Relaxed surfaces of Sc3MoO6 (R-3)

Miller indices refer to the conventional cell with roughly a = 9.0 Å, c = 10.6 Å. A slab's termination, or an adsorbate's site, needn't be the most stable one. Unless it was free, the lattice is the bulk crystal's, which may come from another functional.

A (21-31) slab with OH added as an adsorbate (HMo12O73Sc36, net moment 3 μB), relaxed in r2SCAN+U with the first 39 atoms held:
122
Lattice="12.4524 0 0 5.7577 13.7739 0 0 0 23.3352" pbc="T T F"
Mo 5.841 7.883 6.12
O 12.563 5.827 6.361
O 6.165 6.026 6.483
O 9.662 7.52 6.749
O 4.04 7.792 6.748
O 10.973 12.475 6.941
O 3.306 4.332 6.97
O 9.469 4.488 7.047
O 17.214 12.528 6.975
O 2.34 0.587 7.096
O 8.587 0.617 7.094
O 6.731 9.342 7.098
O 5.326 1.817 7.155
O 11.586 1.911 7.19
Sc 10.873 6.008 7.287
Sc 6.515 0.18 7.371
Sc 0.291 0.251 7.41
Sc 3.361 2.333 7.527
Sc 9.586 2.427 7.506
Sc 13.814 4.994 7.524
Mo 9.013 12.489 7.619
Mo 15.225 12.518 7.603
Sc 7.615 5.122 7.699
Sc 4.378 5.825 7.739
Sc 8.636 8.616 7.849
Sc 14.84 8.625 7.841
O 12.895 9.103 7.903
Sc 5.525 10.848 7.947
O 15.823 10.454 8.019
Sc 11.74 10.77 7.973
O 9.599 10.462 8.085
O 13.224 12.192 8.35
O 14.84 6.543 8.361
O 6.992 12.203 8.402
O 7.942 3.194 8.611
O 1.716 3.138 8.659
O 12.026 4.795 8.723
O 7.754 6.814 8.73
O 5.744 4.704 8.791
Mo 5.983 2.661 8.974
Mo 12.19 2.74 9.045
O 6.319 0.619 9.359
O 12.55 0.68 9.404
O 10.216 2.139 9.483
O 4.01 2.166 9.511
O 10.95 7.073 9.46
O 9.333 12.714 9.621
O 15.586 12.66 9.602
O 4.808 6.899 9.777
O 5.326 10.069 9.827
O 14.665 8.764 9.917
O 11.471 10.246 9.923
Sc 12.447 8.373 9.961
O 8.387 8.855 10.013
Sc 6.352 8.134 10.244
Sc 15.643 10.557 10.223
Sc 13.479 13.103 10.243
Sc 9.387 10.6 10.251
Sc 7.251 13.128 10.272
Mo 9.018 6.817 10.379
Mo 15.246 6.769 10.422
Sc 10.808 0.444 10.576
Sc 4.59 0.465 10.576
Sc 2.4 2.994 10.61
Sc 8.674 2.981 10.573
Sc 11.696 5.35 10.652
O 9.607 4.781 10.754
O 6.588 3.297 10.907
O 3.408 4.781 10.927
Sc 5.61 5.167 10.859
O 12.762 3.452 11.004
O 13.229 6.643 11.104
O 8.731 0.848 11.223
O 2.487 0.901 11.226
O 14.041 11.391 11.313
O 7.13 6.466 11.39
O 7.837 11.431 11.363
O 5.498 12.867 11.43
O 11.749 12.941 11.466
Mo 5.867 10.811 11.785
Mo 12.066 10.901 11.852
O 10.107 6.897 12.119
O 6.016 8.753 12.114
O 12.3 8.862 12.072
O 10.1 10.367 12.227
O 16.329 10.417 12.175
O 4.856 1.367 12.468
O 11.076 1.355 12.466
O 3.183 6.998 12.491
O 8.463 3.124 12.742
O 2.272 3.104 12.817
Sc 6.342 2.781 12.855
O 5.196 4.459 12.933
Sc 9.262 5.072 12.908
Sc 12.568 2.689 12.971
Sc 3.284 4.905 12.981
Sc 13.665 7.752 13.07
Mo 2.866 1.028 13.218
Mo 9.058 1.09 13.222
O 11.306 4.589 13.181
Sc 10.419 8.48 13.174
Sc 4.219 8.571 13.305
Sc 8.461 11.152 13.34
Sc 14.686 11.237 13.3
Sc 17.76 13.287 13.421
Sc 11.553 13.389 13.456
Sc 7.162 7.619 13.601
O 6.458 11.624 13.647
O 12.721 11.739 13.678
O 15.701 12.975 13.737
O 0.893 0.95 13.819
O 9.487 12.943 13.75
O 7.089 1.091 13.9
O 8.589 9.123 13.861
O 14.721 9.23 13.857
O 8.271 6.062 14.137
O 14.144 5.738 14.278
O 11.905 7.294 14.253
Mo 12.374 5.468 14.497
O 5.461 7.799 14.506
O 12.491 3.463 14.988
H 13.044 3.096 15.681

A (21-31) slab with OH added as an adsorbate (HMo12O73Sc36, net moment 3 μB), relaxed in r2SCAN+U with the first 39 atoms held:
122
Lattice="12.4524 0 0 5.7577 13.7739 0 0 0 23.3352" pbc="T T F"
Mo 5.841 7.883 6.12
O 12.563 5.827 6.361
O 6.165 6.026 6.483
O 9.662 7.52 6.749
O 4.04 7.792 6.748
O 10.973 12.475 6.941
O 3.306 4.332 6.97
O 9.469 4.488 7.047
O 17.214 12.528 6.975
O 2.34 0.587 7.096
O 8.587 0.617 7.094
O 6.731 9.342 7.098
O 5.326 1.817 7.155
O 11.586 1.911 7.19
Sc 10.873 6.008 7.287
Sc 6.515 0.18 7.371
Sc 0.291 0.251 7.41
Sc 3.361 2.333 7.527
Sc 9.586 2.427 7.506
Sc 13.814 4.994 7.524
Mo 9.013 12.489 7.619
Mo 15.225 12.518 7.603
Sc 7.615 5.122 7.699
Sc 4.378 5.825 7.739
Sc 8.636 8.616 7.849
Sc 14.84 8.625 7.841
O 12.895 9.103 7.903
Sc 5.525 10.848 7.947
O 15.823 10.454 8.019
Sc 11.74 10.77 7.973
O 9.599 10.462 8.085
O 13.224 12.192 8.35
O 14.84 6.543 8.361
O 6.992 12.203 8.402
O 7.942 3.194 8.611
O 1.716 3.138 8.659
O 12.026 4.795 8.723
O 7.754 6.814 8.73
O 5.744 4.704 8.791
Mo 5.978 2.658 8.976
Mo 12.188 2.743 9.049
O 10.941 7.097 9.35
O 6.306 0.601 9.378
O 12.542 0.669 9.405
O 10.208 2.127 9.485
O 4.009 2.153 9.506
O 15.561 12.648 9.612
O 9.319 12.681 9.621
O 4.837 6.898 9.79
O 5.336 10.064 9.831
Sc 12.454 8.359 9.885
O 14.694 8.768 9.886
O 11.513 10.299 9.944
O 8.419 8.853 10.027
Sc 6.375 8.126 10.25
Sc 15.655 10.547 10.213
Sc 13.452 13.054 10.246
Mo 9.065 6.822 10.34
Sc 9.447 10.579 10.317
Sc 7.242 13.106 10.272
Mo 15.26 6.778 10.417
Sc 4.563 0.436 10.542
Sc 10.798 0.439 10.572
Sc 2.395 2.996 10.611
Sc 8.656 2.963 10.562
O 9.588 4.768 10.704
Sc 11.718 5.369 10.685
O 6.574 3.302 10.902
O 3.404 4.783 10.927
Sc 5.598 5.17 10.88
O 12.777 3.454 10.992
O 13.239 6.671 11.052
O 8.683 0.836 11.222
O 2.482 0.883 11.204
O 14.013 11.361 11.313
O 7.174 6.465 11.439
O 7.867 11.411 11.392
O 11.663 12.756 11.445
O 5.489 12.852 11.424
Mo 5.872 10.81 11.795
O 10.383 6.84 11.917
O 12.489 8.976 11.915
Mo 12.08 10.768 11.962
O 5.998 8.749 12.12
O 16.326 10.416 12.179
O 4.859 1.322 12.417
O 10.147 10.205 12.36
O 11.054 1.344 12.455
O 3.231 7.011 12.464
Sc 6.317 2.778 12.834
O 2.27 3.084 12.805
O 8.441 3.178 12.758
Sc 9.361 5.092 12.782
O 5.19 4.453 12.944
Sc 12.548 2.72 12.976
Sc 3.215 4.925 12.994
O 11.28 4.508 13.084
Sc 13.644 7.665 13.121
Mo 2.836 1.022 13.198
Mo 9.041 1.095 13.212
Sc 4.185 8.566 13.316
Sc 14.662 11.181 13.253
Sc 10.143 8.141 13.407
Sc 8.445 11.145 13.372
Sc 17.73 13.293 13.412
Sc 11.486 13.411 13.423
Sc 7.102 7.662 13.555
O 6.434 11.641 13.649
O 12.573 11.685 13.629
O 15.638 12.962 13.694
O 0.883 0.932 13.797
O 9.476 12.952 13.769
O 7.063 1.073 13.874
O 8.377 9.194 13.913
O 14.717 9.219 13.866
O 14.032 5.787 14.043
O 8.829 6.545 13.985
O 11.897 7.46 14.228
O 5.435 7.726 14.498
Mo 12.196 5.451 14.584
O 12.429 3.376 14.996
H 13.075 3.016 15.606

A (21-31) slab with OH added as an adsorbate (HMo12O73Sc36, net moment 1 μB), relaxed in r2SCAN+U with the first 39 atoms held:
122
Lattice="12.4524 0 0 5.7577 13.7739 0 0 0 23.3352" pbc="T T F"
Mo 5.841 7.883 6.12
O 12.563 5.827 6.361
O 6.165 6.026 6.483
O 9.662 7.52 6.749
O 4.04 7.792 6.748
O 10.973 12.475 6.941
O 3.306 4.332 6.97
O 9.469 4.488 7.047
O 17.214 12.528 6.975
O 2.34 0.587 7.096
O 8.587 0.617 7.094
O 6.731 9.342 7.098
O 5.326 1.817 7.155
O 11.586 1.911 7.19
Sc 10.873 6.008 7.287
Sc 6.515 0.18 7.371
Sc 0.291 0.251 7.41
Sc 3.361 2.333 7.527
Sc 9.586 2.427 7.506
Sc 13.814 4.994 7.524
Mo 9.013 12.489 7.619
Mo 15.225 12.518 7.603
Sc 7.615 5.122 7.699
Sc 4.378 5.825 7.739
Sc 8.636 8.616 7.849
Sc 14.84 8.625 7.841
O 12.895 9.103 7.903
Sc 5.525 10.848 7.947
O 15.823 10.454 8.019
Sc 11.74 10.77 7.973
O 9.599 10.462 8.085
O 13.224 12.192 8.35
O 14.84 6.543 8.361
O 6.992 12.203 8.402
O 7.942 3.194 8.611
O 1.716 3.138 8.659
O 12.026 4.795 8.723
O 7.754 6.814 8.73
O 5.744 4.704 8.791
Mo 5.979 2.661 8.974
Mo 12.188 2.744 9.05
O 6.316 0.609 9.372
O 12.541 0.672 9.403
O 10.953 7.108 9.36
O 10.207 2.123 9.484
O 4.01 2.161 9.506
O 15.557 12.642 9.616
O 9.321 12.699 9.615
O 4.838 6.896 9.79
O 5.332 10.059 9.822
O 14.681 8.765 9.897
Sc 12.461 8.359 9.96
O 8.42 8.844 10.019
O 11.526 10.345 9.964
Sc 6.378 8.119 10.243
Sc 15.644 10.541 10.206
Sc 13.453 13.061 10.245
Mo 9.072 6.808 10.34
Sc 9.404 10.592 10.275
Sc 7.241 13.123 10.268
Mo 15.263 6.775 10.42
Sc 4.567 0.452 10.547
Sc 10.797 0.438 10.576
Sc 2.395 3.001 10.614
Sc 8.654 2.958 10.563
O 9.589 4.751 10.702
Sc 11.725 5.365 10.679
O 6.575 3.297 10.905
O 3.406 4.783 10.93
Sc 5.601 5.168 10.886
O 12.777 3.455 10.996
O 13.248 6.665 11.056
O 8.694 0.827 11.228
O 2.489 0.889 11.21
O 13.985 11.323 11.308
O 7.178 6.465 11.429
O 7.85 11.419 11.365
O 11.673 12.825 11.44
O 5.491 12.858 11.42
Mo 5.87 10.813 11.778
O 10.409 6.779 11.907
Mo 12.032 10.806 11.933
O 12.356 8.895 12.03
O 6.02 8.759 12.112
O 16.329 10.411 12.163
O 10.129 10.272 12.259
O 4.862 1.332 12.435
O 11.062 1.341 12.459
O 3.242 7.012 12.464
Sc 6.321 2.778 12.841
O 2.276 3.082 12.808
O 8.445 3.162 12.763
Sc 9.382 5.076 12.796
O 5.196 4.454 12.944
Sc 12.559 2.715 12.988
Sc 3.219 4.93 12.998
O 11.281 4.47 13.14
Sc 13.634 7.686 13.143
Mo 2.85 1.026 13.204
Mo 9.051 1.093 13.217
Sc 10.242 8.137 13.349
Sc 4.212 8.553 13.313
Sc 8.45 11.158 13.348
Sc 14.722 11.182 13.266
Sc 17.748 13.293 13.411
Sc 11.504 13.397 13.404
Sc 7.159 7.687 13.543
O 6.443 11.632 13.636
O 12.657 11.644 13.588
O 15.666 12.957 13.707
O 0.898 0.924 13.802
O 9.497 12.944 13.76
O 7.073 1.056 13.873
O 8.468 9.206 13.872
O 14.748 9.227 13.879
O 14.046 5.785 14.049
O 8.854 6.55 13.963
O 11.904 7.423 14.287
O 5.486 7.74 14.488
Mo 12.223 5.423 14.617
O 12.487 3.35 15.016
H 13.157 2.999 15.605

A (21-31) slab with O added as an adsorbate (Mo12O73Sc36, net moment 2 μB), relaxed in r2SCAN+U with the first 39 atoms held:
121
Lattice="12.4524 0 0 5.7577 13.7739 0 0 0 23.3352" pbc="T T F"
Mo 5.841 7.883 6.12
O 12.563 5.827 6.361
O 6.165 6.026 6.483
O 9.662 7.52 6.749
O 4.04 7.792 6.748
O 10.973 12.475 6.941
O 3.306 4.332 6.97
O 9.469 4.488 7.047
O 17.214 12.528 6.975
O 2.34 0.587 7.096
O 8.587 0.617 7.094
O 6.731 9.342 7.098
O 5.326 1.817 7.155
O 11.586 1.911 7.19
Sc 10.873 6.008 7.287
Sc 6.515 0.18 7.371
Sc 0.291 0.251 7.41
Sc 3.361 2.333 7.527
Sc 9.586 2.427 7.506
Sc 13.814 4.994 7.524
Mo 9.013 12.489 7.619
Mo 15.225 12.518 7.603
Sc 7.615 5.122 7.699
Sc 4.378 5.825 7.739
Sc 8.636 8.616 7.849
Sc 14.84 8.625 7.841
O 12.895 9.103 7.903
Sc 5.525 10.848 7.947
O 15.823 10.454 8.019
Sc 11.74 10.77 7.973
O 9.599 10.462 8.085
O 13.224 12.192 8.35
O 14.84 6.543 8.361
O 6.992 12.203 8.402
O 7.942 3.194 8.611
O 1.716 3.138 8.659
O 12.026 4.795 8.723
O 7.754 6.814 8.73
O 5.744 4.704 8.791
Mo 5.98 2.661 8.978
Mo 12.182 2.738 9.046
O 6.311 0.616 9.362
O 12.547 0.681 9.401
O 10.934 7.079 9.436
O 10.211 2.135 9.479
O 4.007 2.165 9.517
O 9.33 12.715 9.621
O 15.582 12.655 9.602
O 4.812 6.898 9.775
O 5.331 10.076 9.827
O 14.667 8.771 9.91
O 11.473 10.255 9.92
Sc 12.457 8.389 9.956
O 8.414 8.827 10.029
Sc 6.354 8.134 10.244
Sc 15.644 10.558 10.228
Sc 13.468 13.093 10.248
Sc 9.388 10.593 10.254
Sc 7.248 13.123 10.273
Mo 9.021 6.782 10.41
Mo 15.249 6.776 10.415
Sc 10.799 0.437 10.57
Sc 4.584 0.46 10.589
Sc 2.404 2.992 10.602
Sc 8.661 2.964 10.581
Sc 11.693 5.419 10.588
O 9.633 4.736 10.8
O 6.578 3.298 10.915
O 3.379 4.78 10.92
Sc 5.589 5.166 10.877
O 12.719 3.479 11.007
O 13.232 6.659 11.053
O 8.721 0.841 11.216
O 2.471 0.899 11.233
O 14.04 11.385 11.316
O 7.115 6.476 11.392
O 7.835 11.422 11.358
O 5.499 12.879 11.437
O 11.74 12.936 11.473
Mo 5.863 10.818 11.791
Mo 12.066 10.889 11.858
O 10.267 6.764 12.098
O 6.018 8.761 12.109
O 12.289 8.844 12.052
O 10.102 10.353 12.224
O 16.329 10.415 12.176
O 11.062 1.376 12.44
O 4.829 1.364 12.483
O 3.197 6.995 12.479
O 2.234 3.097 12.806
O 8.459 3.105 12.753
Sc 12.542 2.73 12.894
Sc 6.313 2.784 12.861
O 5.152 4.452 12.924
Sc 3.211 4.919 12.983
Sc 9.406 4.96 12.978
Sc 13.662 7.705 13.082
Sc 10.421 8.435 13.139
Mo 2.829 1.038 13.231
Mo 9.042 1.073 13.216
Sc 4.223 8.557 13.305
Sc 8.458 11.133 13.331
Sc 14.684 11.218 13.308
Sc 17.759 13.312 13.428
Sc 11.537 13.375 13.463
Sc 7.168 7.554 13.55
O 6.461 11.648 13.644
O 11.375 4.326 13.685
O 12.72 11.734 13.679
O 9.463 12.936 13.733
O 15.708 12.971 13.724
O 0.841 1.033 13.847
O 8.578 9.07 13.792
O 14.729 9.21 13.849
O 7.081 1.079 13.885
O 13.925 5.738 14.014
O 8.381 6.044 14.082
O 11.888 7.428 14.329
O 5.474 7.726 14.466
Mo 12.228 5.637 14.865
O 12.51 5.212 16.47

A (21-31) slab with O added as an adsorbate (Mo12O73Sc36, net moment 2 μB), relaxed in r2SCAN+U with the first 39 atoms held:
121
Lattice="12.4524 0 0 5.7577 13.7739 0 0 0 23.3352" pbc="T T F"
Mo 5.841 7.883 6.12
O 12.563 5.827 6.361
O 6.165 6.026 6.483
O 9.662 7.52 6.749
O 4.04 7.792 6.748
O 10.973 12.475 6.941
O 3.306 4.332 6.97
O 9.469 4.488 7.047
O 17.214 12.528 6.975
O 2.34 0.587 7.096
O 8.587 0.617 7.094
O 6.731 9.342 7.098
O 5.326 1.817 7.155
O 11.586 1.911 7.19
Sc 10.873 6.008 7.287
Sc 6.515 0.18 7.371
Sc 0.291 0.251 7.41
Sc 3.361 2.333 7.527
Sc 9.586 2.427 7.506
Sc 13.814 4.994 7.524
Mo 9.013 12.489 7.619
Mo 15.225 12.518 7.603
Sc 7.615 5.122 7.699
Sc 4.378 5.825 7.739
Sc 8.636 8.616 7.849
Sc 14.84 8.625 7.841
O 12.895 9.103 7.903
Sc 5.525 10.848 7.947
O 15.823 10.454 8.019
Sc 11.74 10.77 7.973
O 9.599 10.462 8.085
O 13.224 12.192 8.35
O 14.84 6.543 8.361
O 6.992 12.203 8.402
O 7.942 3.194 8.611
O 1.716 3.138 8.659
O 12.026 4.795 8.723
O 7.754 6.814 8.73
O 5.744 4.704 8.791
Mo 5.981 2.661 8.977
Mo 12.182 2.739 9.046
O 6.311 0.616 9.362
O 12.547 0.681 9.401
O 10.932 7.079 9.432
O 10.211 2.135 9.478
O 4.007 2.164 9.516
O 9.33 12.714 9.621
O 15.582 12.655 9.602
O 4.811 6.898 9.776
O 5.33 10.076 9.827
O 14.666 8.771 9.91
O 11.473 10.254 9.921
Sc 12.456 8.389 9.954
O 8.413 8.828 10.03
Sc 6.353 8.135 10.245
Sc 15.643 10.558 10.227
Sc 13.468 13.093 10.248
Sc 9.388 10.595 10.254
Sc 7.248 13.123 10.273
Mo 9.022 6.783 10.41
Mo 15.248 6.776 10.415
Sc 10.8 0.438 10.571
Sc 4.584 0.46 10.588
Sc 2.405 2.99 10.601
Sc 8.661 2.965 10.582
Sc 11.692 5.418 10.591
O 9.632 4.737 10.798
O 6.579 3.297 10.914
O 3.381 4.78 10.919
Sc 5.59 5.165 10.876
O 12.724 3.48 11.004
O 13.231 6.664 11.049
O 8.721 0.841 11.217
O 2.473 0.897 11.232
O 14.039 11.384 11.316
O 7.114 6.479 11.394
O 7.833 11.421 11.357
O 5.499 12.878 11.436
O 11.74 12.934 11.471
Mo 5.861 10.818 11.791
Mo 12.065 10.888 11.859
O 10.278 6.763 12.092
O 6.013 8.76 12.109
O 12.286 8.843 12.057
O 10.101 10.354 12.223
O 16.326 10.412 12.177
O 11.064 1.376 12.439
O 4.83 1.363 12.481
O 3.189 6.993 12.48
O 2.238 3.094 12.803
O 8.459 3.106 12.752
Sc 12.545 2.735 12.895
Sc 6.316 2.783 12.861
O 5.154 4.452 12.924
Sc 3.21 4.915 12.98
Sc 9.415 4.961 12.978
Sc 13.656 7.703 13.075
Sc 10.413 8.434 13.137
Mo 2.829 1.037 13.23
Mo 9.044 1.075 13.217
Sc 4.218 8.554 13.303
Sc 8.456 11.135 13.33
Sc 14.683 11.218 13.307
Sc 17.76 13.314 13.428
Sc 7.164 7.553 13.547
Sc 11.537 13.375 13.463
O 6.46 11.648 13.644
O 11.381 4.333 13.66
O 12.72 11.733 13.68
O 9.465 12.935 13.733
O 15.708 12.97 13.722
O 0.842 1.034 13.847
O 8.573 9.072 13.789
O 14.722 9.204 13.846
O 7.082 1.079 13.884
O 13.912 5.716 13.998
O 8.391 6.055 14.078
O 11.868 7.431 14.344
O 5.468 7.72 14.464
Mo 12.222 5.644 14.861
O 12.448 5.085 16.434

A (21-31) slab with O2H added as an adsorbate (HMo12O74Sc36, net moment 3 μB), relaxed in r2SCAN+U with the first 39 atoms held:
123
Lattice="12.4524 0 0 5.7577 13.7739 0 0 0 23.3352" pbc="T T F"
Mo 5.841 7.883 6.12
O 12.563 5.827 6.361
O 6.165 6.026 6.483
O 9.662 7.52 6.749
O 4.04 7.792 6.748
O 10.973 12.475 6.941
O 3.306 4.332 6.97
O 9.469 4.488 7.047
O 17.214 12.528 6.975
O 2.34 0.587 7.096
O 8.587 0.617 7.094
O 6.731 9.342 7.098
O 5.326 1.817 7.155
O 11.586 1.911 7.19
Sc 10.873 6.008 7.287
Sc 6.515 0.18 7.371
Sc 0.291 0.251 7.41
Sc 3.361 2.333 7.527
Sc 9.586 2.427 7.506
Sc 13.814 4.994 7.524
Mo 9.013 12.489 7.619
Mo 15.225 12.518 7.603
Sc 7.615 5.122 7.699
Sc 4.378 5.825 7.739
Sc 8.636 8.616 7.849
Sc 14.84 8.625 7.841
O 12.895 9.103 7.903
Sc 5.525 10.848 7.947
O 15.823 10.454 8.019
Sc 11.74 10.77 7.973
O 9.599 10.462 8.085
O 13.224 12.192 8.35
O 14.84 6.543 8.361
O 6.992 12.203 8.402
O 7.942 3.194 8.611
O 1.716 3.138 8.659
O 12.026 4.795 8.723
O 7.754 6.814 8.73
O 5.744 4.704 8.791
Mo 5.981 2.661 8.976
Mo 12.188 2.737 9.056
O 6.319 0.619 9.36
O 12.552 0.682 9.405
O 10.214 2.14 9.484
O 4.007 2.162 9.515
O 10.95 7.079 9.459
O 9.335 12.712 9.619
O 15.585 12.661 9.602
O 4.809 6.896 9.776
O 5.328 10.064 9.825
O 14.668 8.767 9.915
O 11.473 10.247 9.922
Sc 12.457 8.378 9.965
O 8.393 8.847 10.017
Sc 6.356 8.121 10.245
Sc 15.646 10.558 10.225
Sc 13.479 13.102 10.247
Sc 9.388 10.596 10.253
Sc 7.253 13.12 10.272
Mo 9.018 6.811 10.386
Mo 15.247 6.769 10.422
Sc 10.808 0.446 10.58
Sc 4.59 0.461 10.58
Sc 2.394 2.989 10.615
Sc 8.671 2.982 10.58
Sc 11.694 5.366 10.606
O 9.62 4.777 10.769
O 6.583 3.293 10.91
O 3.393 4.78 10.926
Sc 5.603 5.163 10.869
O 12.732 3.47 11.036
O 13.227 6.639 11.094
O 8.735 0.846 11.229
O 2.483 0.886 11.236
O 14.043 11.389 11.314
O 7.137 6.448 11.387
O 7.839 11.427 11.361
O 5.495 12.855 11.42
O 11.751 12.937 11.469
Mo 5.872 10.802 11.783
Mo 12.068 10.894 11.851
O 10.09 6.88 12.15
O 6.02 8.743 12.115
O 12.3 8.853 12.064
O 10.101 10.368 12.227
O 16.333 10.421 12.178
O 11.091 1.347 12.467
O 4.848 1.36 12.476
O 3.202 6.999 12.483
O 8.448 3.123 12.744
O 2.279 3.086 12.789
Sc 6.328 2.778 12.859
O 5.181 4.458 12.927
Sc 9.191 5.083 12.93
Sc 12.583 2.697 13.018
Sc 3.261 4.905 12.983
Sc 13.67 7.729 13.084
Mo 2.866 1.023 13.228
Mo 9.067 1.098 13.227
Sc 10.428 8.484 13.179
Sc 4.21 8.581 13.306
Sc 8.466 11.154 13.343
Sc 14.68 11.233 13.305
O 11.191 4.52 13.415
Sc 17.748 13.27 13.405
Sc 11.558 13.381 13.462
Sc 7.147 7.646 13.63
O 6.458 11.62 13.642
O 12.72 11.73 13.68
O 15.703 12.973 13.737
O 9.49 12.94 13.757
O 0.89 0.93 13.872
O 7.096 1.084 13.89
O 8.596 9.127 13.871
O 14.717 9.228 13.852
O 14.102 5.791 14.21
O 8.188 6.049 14.156
O 11.893 7.331 14.272
Mo 12.312 5.491 14.513
O 5.453 7.85 14.532
O 13.025 3.559 14.98
O 11.934 2.66 15.346
H 12.461 1.835 15.406

A (21-31) slab with O2H added as an adsorbate (HMo12O74Sc36, net moment 3 μB), relaxed in r2SCAN+U with the first 39 atoms held:
123
Lattice="12.4524 0 0 5.7577 13.7739 0 0 0 23.3352" pbc="T T F"
Mo 5.841 7.883 6.12
O 12.563 5.827 6.361
O 6.165 6.026 6.483
O 9.662 7.52 6.749
O 4.04 7.792 6.748
O 10.973 12.475 6.941
O 3.306 4.332 6.97
O 9.469 4.488 7.047
O 17.214 12.528 6.975
O 2.34 0.587 7.096
O 8.587 0.617 7.094
O 6.731 9.342 7.098
O 5.326 1.817 7.155
O 11.586 1.911 7.19
Sc 10.873 6.008 7.287
Sc 6.515 0.18 7.371
Sc 0.291 0.251 7.41
Sc 3.361 2.333 7.527
Sc 9.586 2.427 7.506
Sc 13.814 4.994 7.524
Mo 9.013 12.489 7.619
Mo 15.225 12.518 7.603
Sc 7.615 5.122 7.699
Sc 4.378 5.825 7.739
Sc 8.636 8.616 7.849
Sc 14.84 8.625 7.841
O 12.895 9.103 7.903
Sc 5.525 10.848 7.947
O 15.823 10.454 8.019
Sc 11.74 10.77 7.973
O 9.599 10.462 8.085
O 13.224 12.192 8.35
O 14.84 6.543 8.361
O 6.992 12.203 8.402
O 7.942 3.194 8.611
O 1.716 3.138 8.659
O 12.026 4.795 8.723
O 7.754 6.814 8.73
O 5.744 4.704 8.791
Mo 5.983 2.661 8.978
Mo 12.183 2.739 9.046
O 6.311 0.617 9.361
O 12.549 0.681 9.402
O 10.925 7.076 9.424
O 10.211 2.137 9.481
O 4.007 2.164 9.515
O 9.329 12.714 9.622
O 15.579 12.653 9.601
O 4.806 6.893 9.781
O 5.327 10.071 9.824
Sc 12.448 8.387 9.943
O 14.666 8.77 9.908
O 11.47 10.259 9.918
O 8.415 8.824 10.032
Sc 6.352 8.13 10.238
Sc 15.64 10.557 10.226
Sc 13.47 13.097 10.248
Sc 9.385 10.594 10.251
Sc 7.246 13.119 10.273
Mo 9.022 6.777 10.415
Mo 15.24 6.776 10.42
Sc 10.8 0.434 10.566
Sc 4.585 0.461 10.587
Sc 2.402 2.983 10.598
Sc 8.666 2.974 10.594
Sc 11.697 5.414 10.589
O 9.644 4.737 10.817
O 6.582 3.301 10.917
O 3.372 4.779 10.921
Sc 5.588 5.165 10.875
O 12.735 3.479 10.998
O 13.223 6.676 11.034
O 8.719 0.844 11.22
O 2.472 0.895 11.233
O 14.037 11.387 11.315
O 7.107 6.479 11.392
O 7.828 11.416 11.356
O 5.496 12.864 11.429
O 11.743 12.94 11.472
Mo 5.856 10.806 11.788
Mo 12.061 10.896 11.855
O 12.28 8.854 12.039
O 10.297 6.765 12.081
O 5.997 8.748 12.103
O 10.096 10.362 12.222
O 16.321 10.404 12.176
O 11.068 1.343 12.435
O 4.836 1.365 12.481
O 3.143 6.973 12.509
O 2.249 3.082 12.811
O 8.47 3.115 12.76
Sc 12.557 2.694 12.885
Sc 6.325 2.791 12.864
O 5.137 4.452 12.922
Sc 3.196 4.902 12.97
Sc 9.485 4.967 13.018
Sc 13.612 7.721 13.076
Sc 10.404 8.44 13.127
Mo 2.838 1.023 13.231
Mo 9.05 1.08 13.219
Sc 4.202 8.54 13.298
Sc 8.452 11.132 13.328
Sc 14.68 11.216 13.306
Sc 17.754 13.296 13.422
Sc 7.156 7.545 13.531
Sc 11.543 13.382 13.461
O 6.455 11.631 13.644
O 11.396 4.19 13.673
O 12.718 11.736 13.679
O 9.471 12.93 13.742
O 15.702 12.964 13.729
O 8.559 9.073 13.79
O 14.712 9.203 13.848
O 0.854 0.998 13.85
O 7.084 1.089 13.889
O 13.722 5.67 13.937
O 8.398 6.07 14.073
O 11.867 7.539 14.371
O 5.456 7.705 14.456
Mo 12.066 5.682 14.781
O 11.079 4.777 16.21
O 11.417 6.067 16.806
H 10.562 6.532 16.79
